Relaxed structures from a DFT study of these cases:
- a 2-atom Au cluster on TiN(111), with a full layer of NH in the places of the next N
- a single Au adatom on TiN(111), with a full layer of NH in the places of the next N
- a 3-atom Au cluster on TiN(111), with a full layer of NH in the places of the next N
- a 4-atom Au cluster on TiN(111), with a full layer of NH in the places of the next N
- a 5-atom Au cluster on TiN(111), with a full layer of NH in the places of the next N
- a 6-atom Au cluster on TiN(111), with a full layer of NH in the places of the next N

They can include metastable forms and reference structures, such as a clean host or a free molecule. Learned potentials proposed many of the starting structures, and made any amorphous part.

A slab (Au5H12N48O12Ti48), relaxed in r2SCAN+rVV10 with the first 48 atoms held:
125
Lattice="10.3475 0 0 -5.1737 8.9612 0 0 0 28.9" pbc="T T F"
O 1.725 0 2
O 6.898 0 2
O -0.862 1.494 2
O 4.311 1.494 2
O 1.725 2.987 2
O 6.898 2.987 2
O -0.862 4.481 2
O 4.311 4.481 2
O -3.449 5.974 2
O 1.725 5.974 2
O -0.862 7.468 2
O 4.311 7.468 2
Ti 3.449 0 2.95
Ti 8.623 0 2.95
Ti 0.862 1.494 2.95
Ti 6.036 1.494 2.95
Ti -1.725 2.987 2.95
Ti 3.449 2.987 2.95
Ti 0.862 4.481 2.95
Ti 6.036 4.481 2.95
Ti -1.725 5.974 2.95
Ti 3.449 5.974 2.95
Ti -4.312 7.468 2.95
Ti 0.862 7.468 2.95
N 0 0 4.17
N 5.174 0 4.17
N 2.587 1.494 4.17
N 7.761 1.494 4.17
N 0 2.987 4.17
N 5.174 2.987 4.17
N -2.587 4.481 4.17
N 2.587 4.481 4.17
N 0 5.974 4.17
N 5.174 5.974 4.17
N -2.587 7.468 4.17
N 2.587 7.468 4.17
Ti 1.725 0 5.389
Ti 6.898 0 5.389
Ti -0.862 1.494 5.389
Ti 4.311 1.494 5.389
Ti 1.725 2.987 5.389
Ti 6.898 2.987 5.389
Ti -0.862 4.481 5.389
Ti 4.311 4.481 5.389
Ti -3.449 5.974 5.389
Ti 1.725 5.974 5.389
Ti -0.862 7.468 5.389
Ti 4.311 7.468 5.389
N 3.45 0.002 6.607
N 0.863 1.492 6.606
N 6.036 1.493 6.606
N -1.724 2.985 6.603
N 3.448 2.987 6.607
N 0.863 4.48 6.605
N 6.034 4.48 6.603
N -1.724 5.976 6.602
N 3.447 5.974 6.606
N -4.312 7.468 6.605
N 0.863 7.469 6.607
N 3.449 8.96 6.607
Ti 0.001 0 7.821
Ti 5.175 0.002 7.822
Ti 2.585 1.494 7.822
Ti 7.761 1.49 7.816
Ti 0.001 2.983 7.812
Ti 5.17 2.986 7.816
Ti -2.587 4.481 7.804
Ti 2.586 4.481 7.821
Ti -0.001 5.976 7.814
Ti 5.169 5.973 7.812
Ti -2.585 7.468 7.814
Ti 2.588 7.466 7.822
N 1.725 0.002 9.046
N -0.861 1.49 9.045
N 1.727 2.986 9.048
N 6.897 2.984 9.031
N -0.863 4.481 9.031
N 4.308 4.48 9.045
N -3.449 5.974 9.031
N 1.726 5.975 9.046
N -0.862 7.469 9.045
N 4.309 7.469 9.048
N 6.898 0.001 9.051
N 4.312 1.494 9.051
Ti 8.618 0.008 10.304
Ti 0.857 1.5 10.298
Ti 6.037 1.495 10.303
Ti -1.724 2.992 10.265
Ti 3.458 2.987 10.304
Ti 0.865 4.48 10.277
Ti 6.04 4.483 10.265
Ti -1.725 5.974 10.283
Ti 3.457 5.973 10.298
Ti -4.313 7.47 10.277
Ti 0.86 7.461 10.293
Ti -1.73 8.956 10.293
N 0 -0.001 11.349
N 7.758 1.502 11.34
N -0.005 2.989 11.327
N 5.182 2.989 11.34
N -2.586 4.482 11.309
N 2.586 4.48 11.349
N -0.002 5.971 11.331
N 5.178 5.971 11.327
N -2.589 7.464 11.331
N -0.002 8.958 11.346
N 2.584 1.492 11.351
N 2.587 7.465 11.351
H 7.733 4.433 12.334
H 2.582 1.483 12.368
H 7.775 1.63 12.363
H -0.064 3.068 12.35
H 5.284 3.068 12.363
H 2.538 4.49 12.367
H -0.05 5.902 12.355
H 5.275 5.96 12.35
H -2.625 7.389 12.355
H 2.58 7.459 12.368
H -5.142 8.923 12.367
H -0.005 8.953 12.363
Au 8.359 2.924 14.372
Au 6.111 4.221 14.372
Au -1.867 5.731 14.427
Au 0.311 4.351 14.453
Au 6.196 6.926 14.453

A slab (Au5H12N48O12Ti48), relaxed in r2SCAN+rVV10 with the first 48 atoms held:
125
Lattice="10.3475 0 0 -5.1737 8.9612 0 0 0 28.9" pbc="T T F"
O 1.725 0 2
O 6.898 0 2
O -0.862 1.494 2
O 4.311 1.494 2
O 1.725 2.987 2
O 6.898 2.987 2
O -0.862 4.481 2
O 4.311 4.481 2
O -3.449 5.974 2
O 1.725 5.974 2
O -0.862 7.468 2
O 4.311 7.468 2
Ti 3.449 0 2.95
Ti 8.623 0 2.95
Ti 0.862 1.494 2.95
Ti 6.036 1.494 2.95
Ti -1.725 2.987 2.95
Ti 3.449 2.987 2.95
Ti 0.862 4.481 2.95
Ti 6.036 4.481 2.95
Ti -1.725 5.974 2.95
Ti 3.449 5.974 2.95
Ti -4.312 7.468 2.95
Ti 0.862 7.468 2.95
N 0 0 4.17
N 5.174 0 4.17
N 2.587 1.494 4.17
N 7.761 1.494 4.17
N 0 2.987 4.17
N 5.174 2.987 4.17
N -2.587 4.481 4.17
N 2.587 4.481 4.17
N 0 5.974 4.17
N 5.174 5.974 4.17
N -2.587 7.468 4.17
N 2.587 7.468 4.17
Ti 1.725 0 5.389
Ti 6.898 0 5.389
Ti -0.862 1.494 5.389
Ti 4.311 1.494 5.389
Ti 1.725 2.987 5.389
Ti 6.898 2.987 5.389
Ti -0.862 4.481 5.389
Ti 4.311 4.481 5.389
Ti -3.449 5.974 5.389
Ti 1.725 5.974 5.389
Ti -0.862 7.468 5.389
Ti 4.311 7.468 5.389
N 3.448 0 6.606
N 8.624 0.002 6.601
N 0.864 1.495 6.606
N 6.036 1.494 6.604
N -1.724 2.989 6.605
N 3.45 2.986 6.606
N 0.862 4.481 6.604
N 6.038 4.479 6.605
N -1.726 5.974 6.606
N 3.45 5.973 6.601
N -4.31 7.468 6.604
N 0.86 7.468 6.603
Ti 0.001 0.002 7.813
Ti 5.17 0.002 7.815
Ti 2.588 1.493 7.822
Ti 7.762 1.495 7.813
Ti 0.003 2.991 7.821
Ti 5.177 2.984 7.821
Ti -2.586 4.481 7.822
Ti 2.587 4.479 7.813
Ti -0.003 5.973 7.815
Ti 5.175 5.972 7.813
Ti -2.587 7.468 7.823
Ti 2.589 7.468 7.801
N 6.898 0.003 9.03
N -0.861 1.495 9.039
N 1.724 2.988 9.048
N 6.898 2.987 9.047
N 4.313 4.479 9.039
N -3.448 5.976 9.049
N 1.724 5.972 9.031
N -0.866 7.468 9.043
N 4.314 7.468 9.033
N -3.448 8.96 9.048
N 4.312 1.494 9.05
N -0.862 4.481 9.05
Ti 3.462 0.002 10.301
Ti 0.859 1.485 10.29
Ti 6.033 1.499 10.296
Ti 3.444 2.994 10.289
Ti 8.617 2.981 10.288
Ti 0.859 4.476 10.299
Ti 6.032 4.491 10.291
Ti -1.713 5.973 10.3
Ti 3.446 5.979 10.269
Ti -4.308 7.469 10.296
Ti 0.864 7.468 10.261
Ti 3.446 8.958 10.271
N 2.586 1.495 11.346
N 7.759 1.488 11.331
N -0.004 2.98 11.347
N 5.17 2.995 11.347
N 2.585 4.487 11.332
N 7.759 4.48 11.346
N 0.008 5.978 11.338
N 5.17 5.976 11.332
N -2.584 7.468 11.35
N 2.587 7.468 11.306
N 0.008 8.958 11.338
N 5.169 8.96 11.331
H 2.54 7.467 12.332
H 7.809 1.399 12.354
H 2.577 1.496 12.363
H -0.014 2.944 12.366
H 5.164 3.021 12.366
H 7.753 4.476 12.363
H 2.638 4.579 12.355
H 5.079 5.985 12.356
H 0.122 6.05 12.361
H -2.593 7.468 12.367
H 0.125 8.891 12.36
H 5.082 8.953 12.356
Au 1.541 6.211 14.377
Au 4.037 7.497 14.428
Au 1.554 8.807 14.377
Au 9.12 1.113 14.455
Au 3.922 4.922 14.454

A slab (Au5H12N48O12Ti48, net moment 0.5 μB), relaxed in r2SCAN+rVV10 with the first 48 atoms held:
125
Lattice="10.3475 0 0 -5.1737 8.9612 0 0 0 28.9" pbc="T T F"
O 1.725 0 2
O 6.898 0 2
O -0.862 1.494 2
O 4.311 1.494 2
O 1.725 2.987 2
O 6.898 2.987 2
O -0.862 4.481 2
O 4.311 4.481 2
O -3.449 5.974 2
O 1.725 5.974 2
O -0.862 7.468 2
O 4.311 7.468 2
Ti 3.449 0 2.95
Ti 8.623 0 2.95
Ti 0.862 1.494 2.95
Ti 6.036 1.494 2.95
Ti -1.725 2.987 2.95
Ti 3.449 2.987 2.95
Ti 0.862 4.481 2.95
Ti 6.036 4.481 2.95
Ti -1.725 5.974 2.95
Ti 3.449 5.974 2.95
Ti -4.312 7.468 2.95
Ti 0.862 7.468 2.95
N 0 0 4.17
N 5.174 0 4.17
N 2.587 1.494 4.17
N 7.761 1.494 4.17
N 0 2.987 4.17
N 5.174 2.987 4.17
N -2.587 4.481 4.17
N 2.587 4.481 4.17
N 0 5.974 4.17
N 5.174 5.974 4.17
N -2.587 7.468 4.17
N 2.587 7.468 4.17
Ti 1.725 0 5.389
Ti 6.898 0 5.389
Ti -0.862 1.494 5.389
Ti 4.311 1.494 5.389
Ti 1.725 2.987 5.389
Ti 6.898 2.987 5.389
Ti -0.862 4.481 5.389
Ti 4.311 4.481 5.389
Ti -3.449 5.974 5.389
Ti 1.725 5.974 5.389
Ti -0.862 7.468 5.389
Ti 4.311 7.468 5.389
N 3.448 0.008 6.609
N 0.864 1.491 6.607
N 6.034 1.497 6.61
N -1.723 2.984 6.604
N 3.448 2.989 6.612
N 0.864 4.479 6.607
N 6.038 4.478 6.605
N -1.722 5.975 6.601
N 3.448 5.971 6.607
N -4.311 7.467 6.602
N 0.861 7.471 6.605
N 3.447 8.957 6.605
Ti 2.586 1.504 7.84
Ti 7.767 1.491 7.814
Ti 0.003 2.979 7.82
Ti 5.165 2.993 7.836
Ti -2.573 4.476 7.813
Ti 2.586 4.482 7.832
Ti 0.006 5.979 7.816
Ti 5.173 5.971 7.816
Ti -2.585 7.47 7.804
Ti 2.577 7.465 7.827
Ti -0.003 8.96 7.821
Ti 5.173 8.956 7.815
N 1.727 0.004 9.04
N 9.484 1.493 9.047
N 6.904 2.985 9.037
N -0.861 4.475 9.034
N -3.445 5.974 9.025
N 1.723 5.975 9.048
N -0.858 7.471 9.043
N 4.311 7.471 9.031
N 1.724 8.955 9.045
N 4.297 1.51 9.067
N 1.73 2.982 9.061
N 4.304 4.475 9.061
Ti 0.819 4.461 10.223
Ti 0.843 1.49 10.302
Ti 6.035 1.478 10.267
Ti 8.606 2.988 10.301
Ti 6.042 4.489 10.279
Ti -1.726 5.978 10.256
Ti 3.481 5.987 10.254
Ti 0.872 7.449 10.313
Ti -4.301 7.473 10.258
Ti -1.725 8.958 10.292
Ti 3.457 8.954 10.286
Ti 3.433 2.993 10.361
N 7.755 1.489 11.341
N -0.014 2.99 11.346
N 5.218 2.976 11.323
N -2.587 4.486 11.328
N 5.195 5.986 11.308
N -2.583 7.464 11.323
N 0.002 8.957 11.346
N 5.172 8.952 11.342
N 2.576 1.476 11.366
N 0 5.963 11.353
N 2.596 7.463 11.354
N 2.572 4.542 11.478
H 1.88 5.092 12.008
H 5.383 2.96 12.33
H 5.208 6.053 12.335
H -2.643 7.38 12.345
H 5.162 0 12.362
H 2.537 1.422 12.382
H 7.769 1.472 12.357
H 0.002 3.03 12.363
H -2.573 4.595 12.357
H -0.196 5.944 12.359
H 2.685 7.454 12.368
H 5.21 8.809 12.369
Au 3.394 3.926 13.322
Au 5.91 7.496 14.246
Au -2.281 5.807 14.389
Au 5.601 4.903 14.586
Au 4.411 2.726 15.354

A slab (Au5H12N48O12Ti48, net moment 0.5 μB), relaxed in r2SCAN+rVV10 with the first 48 atoms held:
125
Lattice="10.3475 0 0 -5.1737 8.9612 0 0 0 28.9" pbc="T T F"
O 1.725 0 2
O 6.898 0 2
O -0.862 1.494 2
O 4.311 1.494 2
O 1.725 2.987 2
O 6.898 2.987 2
O -0.862 4.481 2
O 4.311 4.481 2
O -3.449 5.974 2
O 1.725 5.974 2
O -0.862 7.468 2
O 4.311 7.468 2
Ti 3.449 0 2.95
Ti 8.623 0 2.95
Ti 0.862 1.494 2.95
Ti 6.036 1.494 2.95
Ti -1.725 2.987 2.95
Ti 3.449 2.987 2.95
Ti 0.862 4.481 2.95
Ti 6.036 4.481 2.95
Ti -1.725 5.974 2.95
Ti 3.449 5.974 2.95
Ti -4.312 7.468 2.95
Ti 0.862 7.468 2.95
N 0 0 4.17
N 5.174 0 4.17
N 2.587 1.494 4.17
N 7.761 1.494 4.17
N 0 2.987 4.17
N 5.174 2.987 4.17
N -2.587 4.481 4.17
N 2.587 4.481 4.17
N 0 5.974 4.17
N 5.174 5.974 4.17
N -2.587 7.468 4.17
N 2.587 7.468 4.17
Ti 1.725 0 5.389
Ti 6.898 0 5.389
Ti -0.862 1.494 5.389
Ti 4.311 1.494 5.389
Ti 1.725 2.987 5.389
Ti 6.898 2.987 5.389
Ti -0.862 4.481 5.389
Ti 4.311 4.481 5.389
Ti -3.449 5.974 5.389
Ti 1.725 5.974 5.389
Ti -0.862 7.468 5.389
Ti 4.311 7.468 5.389
N 3.449 0.007 6.609
N 0.863 1.49 6.607
N 6.032 1.496 6.608
N -1.722 2.984 6.601
N 3.447 2.99 6.611
N 0.864 4.48 6.607
N 6.037 4.479 6.604
N -1.722 5.976 6.601
N 3.447 5.971 6.609
N -4.311 7.466 6.603
N 0.861 7.471 6.606
N 3.448 8.957 6.606
Ti 5.173 0.001 7.824
Ti 2.583 1.506 7.836
Ti 7.763 1.491 7.808
Ti 0.004 2.982 7.821
Ti 5.164 2.994 7.828
Ti -2.573 4.479 7.806
Ti 2.584 4.479 7.839
Ti 0.001 5.981 7.818
Ti 5.172 5.972 7.815
Ti -2.585 7.47 7.808
Ti 2.58 7.465 7.827
Ti 5.173 8.952 7.818
N 9.484 1.49 9.04
N 6.901 2.984 9.025
N -0.86 4.478 9.034
N -3.445 5.977 9.026
N -0.86 7.469 9.046
N 4.311 7.47 9.041
N -3.449 8.958 9.041
N 1.723 8.957 9.046
N 4.296 1.513 9.066
N 1.733 2.986 9.064
N 4.303 4.477 9.058
N 1.727 5.975 9.051
Ti 0.829 4.457 10.241
Ti 8.62 0.007 10.286
Ti 0.853 1.499 10.284
Ti 6.041 1.483 10.274
Ti 8.613 2.985 10.277
Ti 6.042 4.486 10.255
Ti -1.726 5.97 10.265
Ti 3.498 5.99 10.269
Ti -4.308 7.469 10.285
Ti 0.868 7.451 10.304
Ti -1.724 8.948 10.289
Ti 3.447 2.992 10.357
N 2.572 1.458 11.345
N 7.756 1.495 11.338
N -0.016 2.981 11.34
N 5.218 2.981 11.318
N -2.586 4.482 11.308
N 5.198 5.982 11.33
N -2.59 7.457 11.343
N 0.001 8.958 11.342
N 5.171 8.96 11.344
N 0.002 5.964 11.351
N 2.589 7.462 11.354
N 2.563 4.539 11.482
H 2.078 5.263 12.025
H 5.39 2.989 12.332
H 7.715 4.486 12.338
H 5.179 0.045 12.358
H 2.551 1.367 12.361
H 7.769 1.609 12.362
H -0.046 3 12.36
H -0.124 5.935 12.36
H 5.3 5.914 12.36
H -2.647 7.366 12.361
H 2.649 7.527 12.367
H 5.173 8.95 12.361
Au 3.123 3.613 13.301
Au 6.72 5.5 14.253
Au 8.023 3.075 14.423
Au 5.423 3.24 14.666
Au 3.273 1.916 15.249

A slab (Au5H12N48O12Ti48), relaxed in RPBE with the first 48 atoms held:
125
Lattice="10.3475 0 0 -5.1737 8.9612 0 0 0 28.9" pbc="T T F"
O 1.725 0 2
O 6.898 0 2
O -0.862 1.494 2
O 4.311 1.494 2
O 1.725 2.987 2
O 6.898 2.987 2
O -0.862 4.481 2
O 4.311 4.481 2
O -3.449 5.974 2
O 1.725 5.974 2
O -0.862 7.468 2
O 4.311 7.468 2
Ti 3.449 0 2.95
Ti 8.623 0 2.95
Ti 0.862 1.494 2.95
Ti 6.036 1.494 2.95
Ti -1.725 2.987 2.95
Ti 3.449 2.987 2.95
Ti 0.862 4.481 2.95
Ti 6.036 4.481 2.95
Ti -1.725 5.974 2.95
Ti 3.449 5.974 2.95
Ti -4.312 7.468 2.95
Ti 0.862 7.468 2.95
N 0 0 4.17
N 5.174 0 4.17
N 2.587 1.494 4.17
N 7.761 1.494 4.17
N 0 2.987 4.17
N 5.174 2.987 4.17
N -2.587 4.481 4.17
N 2.587 4.481 4.17
N 0 5.974 4.17
N 5.174 5.974 4.17
N -2.587 7.468 4.17
N 2.587 7.468 4.17
Ti 1.725 0 5.389
Ti 6.898 0 5.389
Ti -0.862 1.494 5.389
Ti 4.311 1.494 5.389
Ti 1.725 2.987 5.389
Ti 6.898 2.987 5.389
Ti -0.862 4.481 5.389
Ti 4.311 4.481 5.389
Ti -3.449 5.974 5.389
Ti 1.725 5.974 5.389
Ti -0.862 7.468 5.389
Ti 4.311 7.468 5.389
N 3.449 0 6.64
N 8.624 0.001 6.636
N 0.863 1.494 6.64
N 6.036 1.494 6.638
N -1.724 2.989 6.639
N 3.45 2.986 6.64
N 0.862 4.48 6.638
N 6.037 4.48 6.64
N -1.725 5.975 6.64
N 3.45 5.973 6.636
N -4.31 7.468 6.639
N 0.861 7.468 6.636
Ti -0.001 0.001 7.874
Ti 5.173 0.001 7.874
Ti 2.587 1.493 7.88
Ti 7.762 1.494 7.872
Ti 0.003 2.99 7.88
Ti 5.177 2.985 7.879
Ti -2.586 4.481 7.88
Ti 2.588 4.48 7.872
Ti -0.001 5.974 7.874
Ti 5.173 5.973 7.874
Ti -2.588 7.468 7.883
Ti 2.589 7.468 7.863
N 1.725 -0.001 9.125
N 6.899 0.001 9.11
N -0.861 1.494 9.117
N 4.312 1.494 9.124
N 1.724 2.988 9.123
N 6.898 2.986 9.123
N -0.861 4.481 9.124
N 4.313 4.481 9.117
N -3.449 5.975 9.125
N 1.725 5.973 9.11
N -0.864 7.468 9.119
N 4.313 7.468 9.114
Ti 3.462 0.002 10.393
Ti 0.86 1.483 10.385
Ti 6.034 1.499 10.39
Ti 3.444 2.995 10.382
Ti 8.617 2.98 10.381
Ti 0.86 4.476 10.392
Ti 6.033 4.492 10.386
Ti -1.712 5.972 10.393
Ti 3.444 5.98 10.366
Ti -4.308 7.468 10.393
Ti 0.864 7.468 10.359
Ti 3.444 8.956 10.367
N 2.585 7.468 11.446
N 5.179 -0.001 11.461
N 2.587 1.494 11.466
N 7.759 1.49 11.46
N -0.003 2.981 11.466
N 5.171 2.993 11.465
N -2.587 4.48 11.466
N 2.586 4.485 11.46
N 0.005 5.975 11.462
N 5.171 5.976 11.464
N -2.582 7.468 11.47
N 5.171 8.959 11.464
H 7.793 1.424 12.484
H 2.587 1.497 12.487
H -0.014 2.963 12.488
H 5.163 3.006 12.488
H 7.762 4.476 12.487
H 2.622 4.554 12.485
H 0.094 6.033 12.488
H 5.091 5.985 12.487
H -2.574 7.468 12.492
H 2.555 7.467 12.473
H 0.095 8.907 12.488
H 5.093 8.951 12.487
Au 1.201 6.186 14.942
Au 1.209 8.835 14.947
Au 8.831 1.167 15.142
Au 3.642 4.877 15.134
Au 3.756 7.503 15.07

A slab (Au5H12N48O12Ti48), relaxed in PBEsol with the first 48 atoms held:
125
Lattice="10.3475 0 0 -5.1737 8.9612 0 0 0 28.9" pbc="T T F"
O 1.725 0 2
O 6.898 0 2
O -0.862 1.494 2
O 4.311 1.494 2
O 1.725 2.987 2
O 6.898 2.987 2
O -0.862 4.481 2
O 4.311 4.481 2
O -3.449 5.974 2
O 1.725 5.974 2
O -0.862 7.468 2
O 4.311 7.468 2
Ti 3.449 0 2.95
Ti 8.623 0 2.95
Ti 0.862 1.494 2.95
Ti 6.036 1.494 2.95
Ti -1.725 2.987 2.95
Ti 3.449 2.987 2.95
Ti 0.862 4.481 2.95
Ti 6.036 4.481 2.95
Ti -1.725 5.974 2.95
Ti 3.449 5.974 2.95
Ti -4.312 7.468 2.95
Ti 0.862 7.468 2.95
N 0 0 4.17
N 5.174 0 4.17
N 2.587 1.494 4.17
N 7.761 1.494 4.17
N 0 2.987 4.17
N 5.174 2.987 4.17
N -2.587 4.481 4.17
N 2.587 4.481 4.17
N 0 5.974 4.17
N 5.174 5.974 4.17
N -2.587 7.468 4.17
N 2.587 7.468 4.17
Ti 1.725 0 5.389
Ti 6.898 0 5.389
Ti -0.862 1.494 5.389
Ti 4.311 1.494 5.389
Ti 1.725 2.987 5.389
Ti 6.898 2.987 5.389
Ti -0.862 4.481 5.389
Ti 4.311 4.481 5.389
Ti -3.449 5.974 5.389
Ti 1.725 5.974 5.389
Ti -0.862 7.468 5.389
Ti 4.311 7.468 5.389
N 3.448 0 6.593
N 8.624 0.002 6.588
N 0.864 1.495 6.592
N 6.035 1.494 6.591
N -1.724 2.989 6.592
N 3.45 2.986 6.592
N 0.862 4.48 6.591
N 6.038 4.48 6.592
N -1.726 5.974 6.593
N 3.45 5.973 6.588
N -4.31 7.468 6.591
N 0.86 7.468 6.589
Ti 0.001 0.002 7.791
Ti 5.171 0.002 7.794
Ti 2.588 1.493 7.801
Ti 7.762 1.495 7.791
Ti 0.002 2.991 7.8
Ti 5.176 2.985 7.799
Ti -2.586 4.481 7.801
Ti 2.587 4.479 7.792
Ti -0.002 5.973 7.794
Ti 5.175 5.973 7.792
Ti -2.587 7.468 7.803
Ti 2.589 7.468 7.78
N 6.898 0.003 8.998
N -0.861 1.494 9.006
N 4.312 1.494 9.018
N 1.723 2.987 9.016
N 6.897 2.987 9.015
N -0.861 4.481 9.018
N 4.312 4.48 9.006
N -3.447 5.977 9.018
N 1.723 5.971 8.998
N -0.865 7.468 9.011
N 4.314 7.468 9.001
N -3.447 8.959 9.018
Ti 0.858 1.482 10.244
Ti 3.442 2.995 10.242
Ti 8.616 2.979 10.241
Ti 6.031 4.494 10.245
Ti 3.444 5.98 10.222
Ti 0.865 7.468 10.214
Ti 3.445 8.957 10.224
Ti 3.465 0.002 10.256
Ti 6.034 1.5 10.252
Ti 0.859 4.475 10.255
Ti -1.71 5.972 10.255
Ti -4.31 7.468 10.254
N 2.586 1.495 11.299
N 7.759 1.489 11.291
N -0.005 2.977 11.302
N 5.169 2.997 11.302
N 2.585 4.486 11.292
N 7.759 4.48 11.299
N 0.01 5.977 11.298
N 5.168 5.976 11.294
N -2.582 7.468 11.305
N 2.586 7.468 11.267
N 0.01 8.959 11.297
N 5.168 8.96 11.294
H 7.821 1.378 12.326
H 2.579 1.498 12.324
H -0.024 2.929 12.33
H 5.154 3.036 12.33
H 7.754 4.475 12.324
H 2.651 4.601 12.326
H 5.045 5.985 12.328
H 0.156 6.057 12.33
H -2.588 7.468 12.33
H 2.536 7.467 12.308
H 0.159 8.885 12.33
H 5.048 8.952 12.328
Au 1.5 6.213 14.32
Au 1.512 8.803 14.321
Au 9.056 1.104 14.414
Au 3.86 4.931 14.412
Au 3.955 7.498 14.394

A slab (Au5H12N48O12Ti48), relaxed in RPBE with the first 48 atoms held:
125
Lattice="10.3475 0 0 -5.1737 8.9612 0 0 0 28.9" pbc="T T F"
O 1.725 0 2
O 6.898 0 2
O -0.862 1.494 2
O 4.311 1.494 2
O 1.725 2.987 2
O 6.898 2.987 2
O -0.862 4.481 2
O 4.311 4.481 2
O -3.449 5.974 2
O 1.725 5.974 2
O -0.862 7.468 2
O 4.311 7.468 2
Ti 3.449 0 2.95
Ti 8.623 0 2.95
Ti 0.862 1.494 2.95
Ti 6.036 1.494 2.95
Ti -1.725 2.987 2.95
Ti 3.449 2.987 2.95
Ti 0.862 4.481 2.95
Ti 6.036 4.481 2.95
Ti -1.725 5.974 2.95
Ti 3.449 5.974 2.95
Ti -4.312 7.468 2.95
Ti 0.862 7.468 2.95
N 0 0 4.17
N 5.174 0 4.17
N 2.587 1.494 4.17
N 7.761 1.494 4.17
N 0 2.987 4.17
N 5.174 2.987 4.17
N -2.587 4.481 4.17
N 2.587 4.481 4.17
N 0 5.974 4.17
N 5.174 5.974 4.17
N -2.587 7.468 4.17
N 2.587 7.468 4.17
Ti 1.725 0 5.389
Ti 6.898 0 5.389
Ti -0.862 1.494 5.389
Ti 4.311 1.494 5.389
Ti 1.725 2.987 5.389
Ti 6.898 2.987 5.389
Ti -0.862 4.481 5.389
Ti 4.311 4.481 5.389
Ti -3.449 5.974 5.389
Ti 1.725 5.974 5.389
Ti -0.862 7.468 5.389
Ti 4.311 7.468 5.389
N 3.448 0.006 6.642
N 0.863 1.492 6.639
N 6.033 1.496 6.644
N -1.724 2.984 6.638
N 3.449 2.989 6.644
N 0.864 4.479 6.641
N 6.04 4.478 6.64
N -1.722 5.974 6.637
N 3.45 5.972 6.638
N -4.31 7.467 6.635
N 0.861 7.471 6.639
N 3.447 8.958 6.638
Ti 2.585 1.506 7.897
Ti 7.763 1.488 7.877
Ti 0.004 2.978 7.88
Ti 5.167 2.993 7.895
Ti -2.574 4.476 7.88
Ti 2.592 4.486 7.886
Ti 0.003 5.979 7.881
Ti 5.175 5.972 7.873
Ti -2.587 7.468 7.869
Ti 2.581 7.461 7.883
Ti -0.004 8.958 7.881
Ti 5.174 8.956 7.871
N 1.729 0.003 9.113
N 4.298 1.512 9.141
N 9.484 1.493 9.118
N 1.728 2.982 9.13
N 6.9 2.986 9.12
N -0.859 4.476 9.116
N 4.304 4.476 9.134
N -3.443 5.971 9.108
N 1.726 5.973 9.122
N -0.858 7.47 9.124
N 4.311 7.468 9.102
N 1.722 8.959 9.12
Ti 0.82 4.454 10.313
Ti -4.305 7.468 10.346
Ti 0.841 1.475 10.391
Ti 6.035 1.493 10.376
Ti 8.611 2.985 10.39
Ti 6.035 4.493 10.372
Ti -1.721 5.983 10.37
Ti 3.485 5.984 10.351
Ti 0.884 7.459 10.393
Ti -1.721 8.957 10.381
Ti 3.46 8.956 10.368
Ti 3.421 2.999 10.45
N 5.199 5.99 11.447
N 2.577 1.474 11.478
N 7.757 1.49 11.464
N -0.012 2.984 11.462
N 5.198 2.982 11.456
N -2.584 4.485 11.467
N 0.016 5.962 11.474
N -2.581 7.464 11.46
N 2.596 7.464 11.471
N 5.172 8.948 11.465
N 0.004 8.958 11.466
N 2.609 4.521 11.633
H 1.878 5.121 12.061
H 2.537 1.447 12.499
H 7.782 1.459 12.484
H 0.029 2.995 12.482
H 5.229 3.006 12.479
H 7.729 4.513 12.487
H -0.097 5.977 12.489
H 5.164 6.059 12.474
H -2.678 7.463 12.479
H 2.703 7.474 12.49
H 5.168 8.804 12.505
H 0.006 8.959 12.487
Au 3.191 4.052 13.67
Au 5.391 7.794 14.676
Au 4.699 5.345 15.567
Au 3.576 3.001 16.066
Au 6.389 6.792 17.034
